Relaxed structures from a DFT study of the 180° domain wall on (010) in polar orthorhombic (Pca21) Hf0.964Y0.018Nb0.018O2

They can include metastable forms and reference structures, such as a clean host or a free molecule. Learned potentials proposed many of the starting structures, and made any amorphous part.

The alloy with the wall at one place (Hf54NbO112Y), relaxed in r2SCAN+rVV10:
168
Lattice="5.0476 5.2344 0 -5.0476 5.2344 0 0.097 -0.0167 35.0955" pbc="T T T"
O -1.279 1.365 0.203
O -3.803 6.484 0.205
O 1.245 6.484 0.203
O -1.279 6.597 0.203
Hf 0.019 2.798 1.152
Hf -2.506 5.051 1.155
Hf 2.545 5.052 1.152
Hf 0.018 8.033 1.152
O -3.151 3.276 2.083
O 1.899 3.277 2.079
O -0.628 4.568 2.091
O -0.618 9.813 2.072
O -0.623 1.945 2.861
O -3.152 5.896 2.867
O 1.893 5.906 2.859
O -0.633 7.171 2.853
Hf 0.025 0.169 3.843
Hf 0.033 5.416 3.841
Hf -2.503 7.672 3.835
Hf 2.557 7.676 3.841
O -1.242 9.093 4.699
O -1.233 3.865 4.772
O -3.755 3.984 4.773
O 1.29 3.986 4.757
O 1.286 1.364 5.214
O -1.234 6.496 5.202
O 3.804 6.484 5.184
O 1.291 6.614 5.194
Hf 2.551 5.047 6.148
Hf 0.034 2.799 6.164
Hf -2.47 5.062 6.162
Hf 0.028 8.044 6.151
O 4.363 4.544 6.989
O 1.89 3.288 7.123
O -0.582 4.611 7.081
O -3.188 3.341 7.163
O -0.67 2.034 7.866
O -2.967 5.942 7.894
O 1.918 5.902 7.896
O -0.55 7.24 7.941
Y 0.081 0.134 8.819
Hf 0.036 5.42 8.842
Hf 2.569 7.649 8.858
Hf -2.459 7.689 8.86
O 1.272 3.887 9.793
O -1.233 3.989 9.805
O 3.776 3.918 9.886
O 1.342 9.029 9.913
O 1.364 1.412 10.311
O -1.202 6.471 10.271
O 3.793 6.533 10.323
O 1.289 6.554 10.259
Hf 0.012 2.788 11.142
Hf -2.511 5.055 11.161
Hf 2.536 5.054 11.16
Hf 0.01 8.007 11.171
O -1.822 3.321 12.197
O 3.219 3.313 12.236
O 0.684 4.546 12.177
O 0.674 9.793 12.188
O 0.629 1.948 12.946
O -1.878 5.905 12.947
O 0.649 7.177 12.942
O 3.15 5.894 12.954
Hf -0.049 0.173 13.845
Hf -0.034 5.4 13.834
Hf 2.504 7.684 13.834
Hf -2.569 7.67 13.856
O 1.247 3.842 14.87
O -1.273 4.013 14.873
O 3.768 4.013 14.939
O 1.254 9.073 14.861
O 1.202 1.21 15.28
O -1.317 1.418 15.271
O 1.215 6.455 15.266
O -1.316 6.637 15.3
Hf -0.026 2.787 16.186
Hf -2.56 5.062 16.179
Hf 2.48 5.102 16.184
Hf 0 8.005 16.173
O -1.836 3.335 17.236
O 0.661 4.548 17.201
O 0.657 9.759 17.21
O 3.143 3.269 17.314
O 0.738 1.946 17.938
O 3.22 5.923 17.898
O 0.667 7.151 17.904
O -1.92 5.948 17.952
Hf -0.019 0.155 18.886
Hf -0.042 5.394 18.863
Nb -2.545 7.672 18.88
Hf 2.489 7.668 18.882
O 1.27 3.763 19.823
O 3.744 3.99 19.83
O -1.272 4.028 19.877
O 1.234 9.047 19.863
O -3.8 6.44 20.245
O 1.208 6.405 20.247
O -1.33 6.691 20.195
O 3.755 6.619 20.253
Hf -0.024 2.761 21.233
Hf -2.554 5.043 21.235
Hf 2.505 5.05 21.233
Hf -0.02 8.008 21.238
O -1.849 3.289 22.202
O 3.21 3.299 22.198
O 0.682 4.519 22.181
O 0.674 9.764 22.194
O 0.698 1.9 22.908
O -1.808 5.925 22.884
O 3.218 5.91 22.91
O 0.701 7.137 22.906
Hf -0.001 0.152 23.922
Hf 0.007 5.384 23.909
Hf -2.52 7.666 23.914
Hf 2.527 7.663 23.919
O 1.257 3.822 24.851
O -1.267 3.997 24.852
O 3.779 3.993 24.857
O 1.255 9.056 24.853
O -1.25 1.373 25.262
O -3.773 6.442 25.259
O 1.272 6.439 25.259
O -1.25 6.606 25.251
Hf 0.007 2.771 26.248
Hf -2.518 5.045 26.247
Hf 2.528 5.044 26.25
Hf 0.004 8.003 26.248
O -1.83 3.281 27.199
O 3.216 3.28 27.2
O 0.694 4.532 27.201
O 0.693 9.766 27.2
O 0.713 1.907 27.925
O -1.809 5.907 27.925
O 3.236 5.906 27.927
O 0.713 7.141 27.926
Hf 0.026 0.152 28.931
Hf 0.027 5.387 28.933
Hf -2.497 7.661 28.932
Hf 2.551 7.662 28.932
O 1.282 3.828 29.86
O -1.242 3.987 29.86
O 3.805 3.987 29.86
O 1.282 9.062 29.861
O -1.227 1.365 30.278
O -3.751 6.449 30.278
O 1.297 6.45 30.278
O -1.227 6.599 30.278
Hf 0.026 2.774 31.259
Hf -2.498 5.04 31.259
Hf 2.55 5.04 31.259
Hf 0.026 8.009 31.259
O -1.833 3.266 32.191
O 3.213 3.265 32.19
O 0.69 4.549 32.191
O 0.689 9.784 32.191
O 0.716 1.927 32.96
O -1.808 5.887 32.959
O 3.24 5.887 32.959
O 0.716 7.162 32.959
Hf 0.065 0.161 33.945
Hf 0.065 5.396 33.944
Hf -2.458 7.653 33.944
Hf 2.589 7.654 33.944
O -1.153 3.845 34.846
O -3.676 3.971 34.842
O 1.371 3.972 34.843
O -1.154 9.078 34.841

The alloy with the wall at one place (Hf54NbO112Y), relaxed in r2SCAN+rVV10:
168
Lattice="5.0476 5.2344 0 -5.0476 5.2344 0 0.097 -0.0167 35.0955" pbc="T T T"
O -1.224 1.365 0.199
O -3.747 6.485 0.202
O 1.301 6.486 0.199
O -1.224 6.597 0.199
Hf 2.598 5.053 1.15
Hf 0.072 2.798 1.151
Hf -2.452 5.051 1.153
Hf 0.072 8.033 1.151
O -3.1 3.277 2.082
O 1.949 3.279 2.079
O -0.577 4.567 2.09
O -0.568 9.812 2.07
O -0.584 7.17 2.85
O -0.575 1.944 2.857
O -3.103 5.897 2.864
O 1.942 5.906 2.856
Hf 0.074 0.169 3.841
Hf 0.083 5.415 3.839
Hf -2.454 7.672 3.834
Hf 2.606 7.676 3.839
O -1.193 9.091 4.702
O -1.185 3.862 4.773
O -3.707 3.987 4.774
O 1.339 3.989 4.763
O 1.332 1.371 5.209
O -1.187 6.491 5.198
O 3.851 6.477 5.179
O 1.338 6.618 5.191
Hf 0.076 2.796 6.165
Hf -2.428 5.064 6.162
Hf 2.594 5.051 6.154
Hf 0.072 8.041 6.151
O 4.386 4.527 7.008
O -0.558 4.599 7.098
O -3.159 3.349 7.173
O 1.907 3.305 7.151
O -0.648 2.018 7.847
O 1.958 5.919 7.891
O -2.947 5.953 7.875
O -0.519 7.221 7.923
Y 0.116 0.135 8.825
Hf 0.103 5.41 8.84
Hf -2.405 7.681 8.858
Hf 2.622 7.678 8.866
O -1.144 3.877 9.821
O 1.36 4.002 9.841
O -3.633 3.927 9.916
O -1.195 9.028 9.928
O -1.19 1.308 10.336
O -1.127 6.447 10.254
O 1.364 6.581 10.259
O -3.62 6.651 10.302
Hf 0.11 2.786 11.172
Hf -2.403 5.062 11.179
Hf 2.641 5.061 11.179
Hf 0.123 8 11.188
O -3.106 3.315 12.248
O -0.583 4.535 12.217
O -0.566 9.775 12.22
O 1.927 3.336 12.255
O 1.986 5.911 12.95
O -0.547 7.157 12.948
O -0.518 1.943 12.966
O -3.056 5.911 12.957
Hf 0.159 0.166 13.857
Hf 0.161 5.397 13.868
Hf -2.375 7.676 13.872
Hf 2.677 7.679 13.863
O -1.127 3.84 14.887
O -3.648 4.009 14.893
O -1.126 9.07 14.887
O 1.403 4.007 14.954
O -1.09 1.222 15.299
O -1.08 6.448 15.299
O -3.605 6.632 15.33
O 1.439 6.636 15.292
Hf 0.129 2.769 16.204
Hf -2.359 5.056 16.199
Hf 2.697 5.09 16.206
Hf 0.156 8.022 16.203
O -3.039 3.308 17.227
O -0.494 4.543 17.21
O -0.489 9.803 17.192
O 2.074 3.249 17.308
O 1.983 5.899 17.948
O -0.511 1.933 17.964
O -2.987 5.932 18.002
O -0.588 7.2 17.982
Hf 0.135 0.148 18.903
Hf 0.125 5.412 18.905
Nb -2.413 7.646 18.907
Hf 2.668 7.659 18.909
O 1.378 3.812 19.814
O 3.848 3.926 19.793
O -1.155 3.977 19.85
O 1.355 9.091 19.843
O 3.933 6.435 20.293
O -1.159 6.487 20.273
O -3.629 6.625 20.254
O 1.389 6.583 20.288
Hf 0.083 2.78 21.229
Hf -2.432 5.032 21.23
Hf 2.615 5.032 21.226
Hf 0.09 8.011 21.224
O 0.736 4.555 22.149
O -1.785 3.264 22.169
O -4.313 4.563 22.156
O -1.776 8.507 22.169
O 0.746 1.923 22.925
O -1.779 5.893 22.93
O 3.257 5.89 22.934
O 0.737 7.164 22.934
Hf 0.075 0.155 23.914
Hf 0.079 5.391 23.912
Hf -2.443 7.661 23.914
Hf 2.599 7.66 23.918
O 1.334 3.832 24.839
O -1.189 3.987 24.844
O 3.858 3.986 24.847
O 1.333 9.067 24.843
O -1.173 1.368 25.262
O -3.697 6.45 25.259
O 1.35 6.449 25.263
O -1.172 6.602 25.261
Hf 0.082 2.774 26.241
Hf -2.443 5.045 26.242
Hf 2.605 5.044 26.243
Hf 0.081 8.008 26.243
O -1.76 3.281 27.193
O -4.284 4.535 27.194
O 0.764 4.535 27.193
O -1.761 8.515 27.194
O 0.778 1.91 27.924
O -1.745 5.906 27.924
O 3.302 5.906 27.924
O 0.778 7.144 27.925
Hf 0.093 0.154 28.928
Hf 0.093 5.388 28.928
Hf -2.431 7.662 28.928
Hf 2.617 7.663 28.927
O 1.347 3.829 29.856
O -1.177 3.987 29.856
O 3.871 3.987 29.856
O 1.347 9.063 29.857
O -1.162 1.365 30.274
O -3.686 6.451 30.275
O 1.362 6.451 30.274
O -1.162 6.599 30.274
Hf 0.09 2.776 31.255
Hf -2.434 5.04 31.255
Hf 2.613 5.04 31.255
Hf 0.089 8.01 31.255
O -1.771 3.266 32.188
O -4.296 4.551 32.187
O 0.752 4.55 32.187
O -1.773 8.499 32.187
O 0.775 1.927 32.956
O -1.748 5.888 32.955
O 3.299 5.889 32.956
O 0.776 7.162 32.955
Hf 0.123 0.161 33.942
Hf 0.123 5.396 33.941
Hf -2.401 7.654 33.941
Hf 2.646 7.655 33.941
O -1.097 3.846 34.844
O -3.62 3.972 34.84
O 1.427 3.972 34.841
O -1.098 9.078 34.838

The alloy with the wall at one place (Hf54NbO112Y), relaxed in r2SCAN+rVV10:
168
Lattice="5.0476 5.2344 0 -5.0476 5.2344 0 0.097 -0.0167 35.0955" pbc="T T T"
O -1.221 1.365 0.2
O -3.744 6.485 0.204
O 1.303 6.485 0.201
O -1.221 6.597 0.201
Hf 2.602 5.052 1.149
Hf 0.076 2.798 1.15
Hf -2.448 5.051 1.153
Hf 0.076 8.033 1.15
O -3.096 3.277 2.082
O 1.954 3.278 2.079
O -0.573 4.567 2.09
O -0.563 9.812 2.07
O -0.569 1.944 2.857
O -3.097 5.897 2.864
O 1.948 5.905 2.856
O -0.578 7.171 2.85
Hf 0.08 0.169 3.84
Hf 0.089 5.415 3.838
Hf -2.447 7.672 3.833
Hf 2.612 7.676 3.838
O -1.187 9.091 4.701
O -1.178 3.862 4.773
O -3.7 3.987 4.774
O 1.346 3.989 4.763
O 1.339 1.371 5.209
O -1.18 6.491 5.197
O 3.858 6.478 5.179
O 1.345 6.618 5.19
Hf 0.079 8.042 6.149
Hf 0.083 2.796 6.164
Hf -2.421 5.064 6.161
Hf 2.602 5.051 6.153
O -0.654 9.761 7.007
O 1.914 3.306 7.15
O -0.55 4.6 7.096
O -3.151 3.35 7.172
O -0.639 2.018 7.846
O 1.967 5.92 7.889
O -2.937 5.954 7.874
O -0.51 7.221 7.921
Y 0.127 0.136 8.823
Hf 0.114 5.41 8.838
Hf -2.395 7.682 8.856
Hf 2.632 7.679 8.864
O -1.132 3.878 9.82
O 1.371 4.003 9.84
O -3.622 3.929 9.915
O -1.184 9.028 9.926
O -1.179 1.308 10.334
O -1.115 6.447 10.252
O 1.375 6.583 10.257
O -3.608 6.652 10.3
Hf 0.122 2.787 11.17
Hf -2.392 5.064 11.177
Hf 2.652 5.063 11.177
Hf 0.135 8.001 11.186
O -0.574 4.534 12.218
O -0.558 9.773 12.221
O -3.099 3.32 12.25
O 1.936 3.339 12.256
O 1.998 5.915 12.945
O -0.534 7.156 12.944
O -0.505 1.942 12.961
O -3.042 5.914 12.953
Hf 0.178 0.165 13.853
Hf 0.178 5.397 13.864
Hf -2.357 7.679 13.869
Hf 2.695 7.682 13.859
O -1.11 3.835 14.891
O -3.632 4.018 14.903
O -1.108 9.065 14.894
O 1.42 4.018 14.959
O -1.069 1.214 15.291
O -1.059 6.441 15.294
O -3.584 6.643 15.322
O 1.46 6.649 15.285
Hf 0.146 2.768 16.2
Hf -2.342 5.063 16.205
Hf 2.713 5.098 16.208
Hf 0.171 8.019 16.206
O -0.506 4.526 17.234
O -0.512 9.781 17.224
O -3.061 3.331 17.259
O 2.053 3.266 17.336
O -0.518 1.914 17.931
O 1.977 5.921 17.922
O -2.98 5.947 17.978
O -0.59 7.178 17.961
Hf 0.189 0.157 18.889
Hf 0.168 5.39 18.91
Nb -2.355 7.671 18.904
Hf 2.707 7.667 18.907
O 1.456 3.982 19.847
O -1.118 9.002 19.841
O -1.082 3.816 19.881
O -3.622 4.022 19.895
O -3.566 6.681 20.224
O -1.056 1.178 20.277
O -1.096 6.448 20.273
O 1.445 6.609 20.282
Hf 0.178 2.777 21.258
Hf -2.335 5.037 21.255
Hf 2.701 5.043 21.254
Hf 0.182 7.999 21.255
O -3.01 3.268 22.201
O 2.025 3.278 22.198
O -0.485 4.549 22.192
O -0.496 9.771 22.181
O -3.056 5.902 22.931
O -0.518 1.923 22.952
O 2.012 5.888 22.956
O -0.515 7.155 22.955
Hf 0.138 0.158 23.933
Hf 0.146 5.395 23.945
Hf -2.383 7.655 23.938
Hf 2.666 7.653 23.943
O 1.363 3.842 24.846
O -1.161 3.97 24.841
O 3.884 3.969 24.84
O 1.361 9.08 24.842
O -1.133 6.467 25.295
O 3.917 6.465 25.296
O -3.656 6.577 25.287
O 1.392 6.58 25.297
Hf 0.096 2.777 26.246
Hf -2.429 5.035 26.246
Hf 2.62 5.033 26.248
Hf 0.095 8.014 26.246
O -1.779 3.261 27.177
O -4.303 4.552 27.179
O 0.745 4.551 27.179
O -1.778 8.496 27.178
O 0.752 1.924 27.949
O -1.774 5.888 27.951
O 3.274 5.889 27.951
O 0.749 7.16 27.95
Hf 0.091 0.156 28.934
Hf 0.091 5.39 28.933
Hf -2.433 7.658 28.934
Hf 2.614 7.658 28.933
O 1.348 3.834 29.855
O -1.176 3.979 29.855
O 3.872 3.979 29.855
O 1.348 9.069 29.855
O -1.161 1.36 30.283
O -3.685 6.455 30.283
O 1.363 6.455 30.283
O -1.161 6.593 30.283
Hf 0.092 2.776 31.256
Hf -2.432 5.039 31.256
Hf 2.615 5.039 31.256
Hf 0.091 8.01 31.256
O -1.772 3.264 32.188
O -4.297 4.551 32.187
O 0.751 4.551 32.187
O -1.773 8.498 32.187
O 0.773 1.929 32.96
O -1.75 5.886 32.959
O 3.298 5.886 32.959
O 0.774 7.163 32.959
Hf 0.124 0.161 33.943
Hf 0.124 5.396 33.942
Hf -2.4 7.652 33.942
Hf 2.648 7.654 33.942
O -1.095 3.845 34.844
O -3.617 3.971 34.84
O 1.429 3.972 34.841
O -1.095 9.077 34.839
